Relaxed structures: Rh3Bi2Se2

The amount of P in Rh3Bi2Se2 was varied, by putting it in place of one Se atom in cells of 28 and 14 atoms. In each cell the atoms and the lattice relaxed.

Rh3Bi2Se2 (C2/m), relaxed in HISS:
{"group": "C2/m", "cell": {"a": 11.394, "b": 8.459, "c": 8.083, "beta": 132.22}, "sites": [["Bi", "4i", 0, 0, 0.2472], ["Bi", "4i", 0.0218, 0.5, 0.802], ["Rh", "4e", 0.25, 0.25, 0], ["Rh", "4g", 0, 0.2207, 0], ["Rh", "4i", 0.2258, 0, 0.7415], ["Se", "8j", 0.2194, 0.2776, 0.6796]]}

P substituting for Se in Rh3Bi2Se2 (C2/m), 12.5% P, relaxed in r2SCAN:
28
Lattice="5.6482 -0.0019 -6.1217 -0.0111 -8.3832 -0.0129 -5.8113 -0.0171 -6.0986" pbc="T T T"
Se 1.244 -6.549 -10.282
Se 1.249 -1.836 -10.295
Se -1.538 -6.058 -8.033
Se -1.522 -2.346 -8.045
Bi 1.357 -4.196 -7.597
Rh 4.171 -4.124 -7.574
Bi -4.375 -0.029 -7.581
Bi 1.307 -8.391 -7.468
Bi -4.406 -4.215 -7.437
Rh -1.561 -0.013 -7.449
Rh 2.76 -6.277 -6.151
Rh 2.793 -2.058 -6.212
Rh 5.623 -6.357 -6.141
Rh -2.968 -6.311 -6.085
Rh -0.112 -6.263 -6.08
Rh -0.071 -2.156 -6.104
Rh -2.962 -2.116 -6.106
Bi 4.252 -4.193 -4.825
Rh -4.305 -4.191 -4.671
Bi -1.457 -0.074 -4.688
Rh 1.406 -0.023 -4.69
Bi 4.206 -0.013 -4.718
Bi -1.523 -4.187 -4.619
Se 1.368 -6.05 -4.178
Se 1.388 -2.371 -4.161
Se -1.456 -6.503 -1.977
P -1.449 -1.879 -1.877
Rh -0.022 -2.07 -0.097

P substituting for Se in Rh3Bi2Se2 (C2/m), 12.5% P, relaxed in PBEsol:
28
Lattice="5.5816 -0.0029 -5.9613 -0.0122 -8.3077 -0.0152 -5.779 -0.0195 -5.9722" pbc="T T T"
Se 1.196 -6.514 -10.003
Se 1.197 -1.807 -10.017
Se -1.535 -5.979 -7.889
Se -1.52 -2.351 -7.903
Rh -1.565 -8.323 -7.365
Bi 1.317 -4.162 -7.442
Rh 4.128 -4.1 -7.425
Bi -4.371 -0.029 -7.443
Bi 1.3 -8.317 -7.334
Bi -4.369 -4.181 -7.326
Rh -2.952 -6.263 -5.952
Rh 2.722 -6.224 -5.992
Rh 5.565 -6.248 -5.978
Rh -2.95 -2.095 -5.974
Rh -0.088 -2.104 -5.968
Rh 2.755 -2.047 -6.045
Rh -0.126 -6.245 -5.948
Bi 4.169 -4.149 -4.651
Rh -4.321 -4.159 -4.544
Bi -1.525 -4.147 -4.493
Bi -1.485 -0.086 -4.538
Rh 1.36 -0.02 -4.534
Bi 4.161 -0.009 -4.537
Se 1.322 -5.974 -4.044
Se 1.343 -2.368 -4.031
Se -1.432 -6.472 -1.962
P -1.425 -1.847 -1.875
Rh -0.015 -2.076 -0.083

P substituting for Se in Rh3Bi2Se2 (C2/m), 12.5% P, relaxed in HSE06:
28
Lattice="5.5469 0.0038 -5.9226 -0.0114 -8.4462 -0.0051 -5.8266 -0.0118 -6.0105" pbc="T T T"
Se 1.099 -6.555 -10.02
Se 1.146 -1.849 -10.001
Se -1.58 -6.107 -7.887
Se -1.568 -2.365 -7.892
Rh -1.868 -0.011 -7.565
Bi 1.308 -4.216 -7.436
Rh 4.046 -4.164 -7.386
Bi -4.424 -4.238 -7.266
Bi 1.166 -0.006 -7.159
Rh 5.499 -6.52 -5.96
Rh -3.005 -6.362 -5.979
Rh 2.673 -6.342 -5.96
Rh -0.128 -2.376 -5.967
Rh -2.984 -2.106 -5.982
Rh 2.7 -2.063 -6.01
Rh -0.166 -6.052 -5.947
Bi -1.446 -0.037 -4.754
Bi 4.175 -4.22 -4.66
Rh -4.186 -4.207 -4.479
Bi 4.22 -0.036 -4.516
Rh 1.56 -8.445 -4.384
Bi -1.522 -4.193 -4.445
Se 1.282 -6.093 -4.027
Se 1.303 -2.354 -4.008
Se -1.485 -6.545 -1.979
P -1.465 -1.92 -1.871
Bi 1.29 -0.032 -1.46
Rh -0.038 -2.029 -0.103

P substituting for Se in Rh3Bi2Se2 (C2/m), 25% P, relaxed in r2SCAN:
14
Lattice="-5.7351 -4.1983 -0.003 -5.7188 4.176 0.0251 -0.0903 -4.2077 -6.0684" pbc="T T T"
Bi -7.207 -4.278 -4.667
Rh -4.315 -4.213 -4.62
Bi -1.526 -4.2 -4.627
Se -10.098 -2.391 -4.087
Se -4.38 -1.85 -4.134
Se -7.168 -2.318 -1.948
P -1.451 -1.889 -1.836
Bi -10.03 -0.03 -1.464
Rh -7.198 0.046 -1.382
Bi -4.3 -0.018 -1.341
Rh -2.861 -2.071 -0.055
Rh -8.616 -2.1 -0.019
Rh -5.729 -2.132 0.003
Rh -5.757 2.061 -0.025

P substituting for Se in Rh3Bi2Se2 (C2/m), 25% P, relaxed in PBEsol:
14
Lattice="-5.6778 -4.1689 -0.0245 -5.6574 4.1411 0.0057 -0.1129 -4.1774 -5.9396" pbc="T T T"
Bi -7.181 -4.255 -4.544
Rh -4.32 -4.183 -4.515
Bi -1.524 -4.163 -4.499
Se -10.023 -2.39 -4.005
Se -4.372 -1.828 -4.028
Se -7.086 -2.324 -1.964
P -1.427 -1.862 -1.849
Bi -9.942 -0.036 -1.482
Rh -7.109 0.034 -1.427
Bi -4.233 -0.022 -1.369
Rh -2.826 -2.066 -0.056
Rh -8.52 -2.085 -0.042
Rh -5.667 -2.088 -0.02
Rh -5.689 2.031 -0.046

P substituting for Se in Rh3Bi2Se2 (C2/m), 25% P, relaxed in HISS:
14
Lattice="-5.6593 -4.2051 -0.0529 -5.6567 4.2014 -0.0543 -0.1506 -4.2026 -5.9214" pbc="T T T"
Rh -2.985 -2.101 -5.948
Bi -7.159 -4.231 -4.743
Bi -7.142 -0.005 -4.517
Rh -4.115 -4.195 -4.381
Se -10.058 -2.344 -4.093
Se -4.39 -1.854 -4.045
Se -7.086 -2.327 -1.991
P -1.437 -1.905 -1.846
Rh -7.32 0.056 -1.61
Bi -4.304 -4.221 -1.524
Bi -4.307 0 -1.247
Rh -5.656 -2.368 -0.076
Rh -2.813 -2.075 -0.062
Rh -5.687 2.33 -0.143

P substituting for Se in Rh3Bi2Se2 (C2/m), 25% P, relaxed in HSE06:
14
Lattice="-5.6784 -4.2108 -0.0416 -5.6601 4.1858 -0.0059 -0.1271 -4.2246 -5.9848" pbc="T T T"
Bi -7.143 -4.302 -4.672
Bi -7.153 -0.057 -4.559
Rh -4.188 -4.192 -4.496
Se -10.083 -2.351 -4.076
Se -4.379 -1.845 -4.092
Se -7.125 -2.312 -2.001
P -1.465 -1.897 -1.831
Bi -9.942 -0.034 -1.511
Rh -7.144 0.058 -1.454
Bi -4.261 -0.027 -1.318
Rh -5.704 -2.263 -0.061
Rh -8.527 -2.107 -0.067
Rh -2.86 -2.077 -0.052
Rh -5.7 2.095 -0.09
